Relaxed surfaces of Eu2CN2F2 (P-3m1)

Miller indices refer to the conventional cell with roughly a = 4.1 Å, c = 8.3 Å. A slab's termination, or an adsorbate's site, needn't be the most stable one. Unless it was free, the lattice is the bulk crystal's, which may come from another functional.

A (01-11) slab (4 C, 8 Eu, 8 F and 8 N atoms, net moment 56 μB), relaxed in r2SCAN:
28
Lattice="4.0124 0 0 -2.0062 8.9945 0 0 0 26.751" pbc="T T F"
F 2.006 4.727 7.742
N 0 1.027 8.503
Eu 0 6.01 8.47
C 2.006 8.812 8.688
Eu 2.006 2.535 8.854
N 2.006 7.589 8.897
F 0 3.852 9.548
F 0 6.233 10.895
N 2.006 2.474 11.449
Eu 2.006 7.558 11.561
C 2.006 1.289 11.786
Eu 0 4.016 12.011
N 2.006 0.104 12.122
F 2.006 5.334 12.667
F 2.006 7.688 14.084
N 0 3.923 14.629
Eu 2.006 0.012 14.74
C 0 2.738 14.965
Eu 2.006 5.464 15.19
N 0 1.553 15.302
F 0 6.789 15.856
F 2.006 0.175 17.203
Eu 0 1.492 17.897
N 2.006 5.433 17.854
C 2.006 4.21 18.063
N 2.006 3 18.248
Eu 0 7.012 18.281
F 2.006 8.295 19.009

A (0001) slab (2 C, 4 Eu, 4 F and 4 N atoms, net moment 28 μB), relaxed in r2SCAN:
14
Lattice="4.0124 0 0 -2.0062 3.4748 0 0 0 30.4798" pbc="T T F"
F 0 2.317 7.726
Eu 2.006 1.158 8.618
N 0 0 9.862
C 0 0 11.094
N 0 0 12.327
Eu 0 2.317 13.535
F 2.006 1.158 14.455
F 0 2.317 16.025
Eu 2.006 1.158 16.945
N 0 0 18.153
C 0 0 19.386
N 0 0 20.618
Eu 0 2.317 21.862
F 2.006 1.158 22.753

A (01-13) slab (5 C, 10 Eu, 10 F and 10 N atoms, net moment 70 μB), relaxed in r2SCAN:
35
Lattice="4.0124 0 0 -2.0062 13.3227 0 0 0 26.4951" pbc="T T F"
F 0 4.056 7.794
Eu 2.006 2.595 7.973
N 0 1.088 8.237
C 0 0.172 9.049
F 2.006 6.549 9.853
N 2.006 12.576 9.88
Eu 0 5.199 9.957
F 2.006 9.562 10.076
Eu 0 10.934 10.176
N 2.006 3.538 10.266
C 2.006 2.737 11.204
Eu 2.006 7.899 11.897
F 0 9.358 12.041
N 2.006 1.94 12.138
Eu 0 0.312 12.279
N 0 6.249 12.319
F 0 12.126 12.276
C 0 5.438 13.248
N 0 4.627 14.176
Eu 0 10.563 14.216
F 2.006 12.072 14.219
N 2.006 8.936 14.357
F 0 1.518 14.454
Eu 2.006 2.977 14.598
C 2.006 8.139 15.291
N 2.006 7.337 16.229
Eu 2.006 13.264 16.32
F 2.006 1.313 16.42
Eu 0 5.676 16.538
F 2.006 4.327 16.642
N 0 11.623 16.615
C 0 10.704 17.446
N 0 9.787 18.258
Eu 2.006 8.281 18.522
F 0 6.819 18.701

A (01-12) slab (4 C, 8 Eu, 8 F and 8 N atoms, net moment 56 μB), relaxed in r2SCAN:
28
Lattice="4.0124 0 0 0 10.8224 0 0 0 25.0339" pbc="T T F"
N 0 1.062 7.956
Eu 2.006 2.599 8.039
F 0 4.002 8.108
C 0 0.042 8.63
F 0 6.869 8.924
Eu 2.006 8.196 9.292
N 0 9.836 9.322
Eu 0 4.91 10.391
N 2.006 3.214 10.458
F 2.006 6.297 10.822
C 2.006 2.256 11.237
F 2.006 8.977 11.579
Eu 0 10.463 11.849
N 2.006 1.297 12.006
N 0 5.397 13.028
Eu 2.006 7.053 13.185
F 0 8.539 13.455
C 0 4.438 13.797
F 0 0.397 14.212
Eu 2.006 1.784 14.643
N 0 3.48 14.576
N 2.006 7.681 15.712
Eu 0 9.32 15.742
F 2.006 10.648 16.11
C 2.006 6.652 16.404
F 2.006 2.692 16.926
Eu 0 4.096 16.995
N 2.006 5.632 17.078
